Relaxed structures from a DFT study of gaseous AlH; name: aluminium monohydride

They can include metastable forms and fragments. An ion may have rearranged or come apart. Learned potentials proposed many of the starting structures.

The neutral form of AlH (1 Al and 1 H atoms, singlet), relaxed in ωB97X-D3(BJ):
2
pbc="F F F"
Al 0.633 -0.261 -0.466
H -0.633 0.261 0.466

The cation of AlH (1 Al and 1 H atoms, charge +1, doublet), relaxed in ωB97X-D3(BJ):
2
pbc="F F F"
Al 0.597 -0.26 -0.471
H -0.597 0.26 0.471

The anion of AlH (1 Al and 1 H atoms, charge -1, doublet), relaxed in ωB97X-D3(BJ):
2
pbc="F F F"
Al 0.652 -0.264 -0.472
H -0.652 0.264 0.472
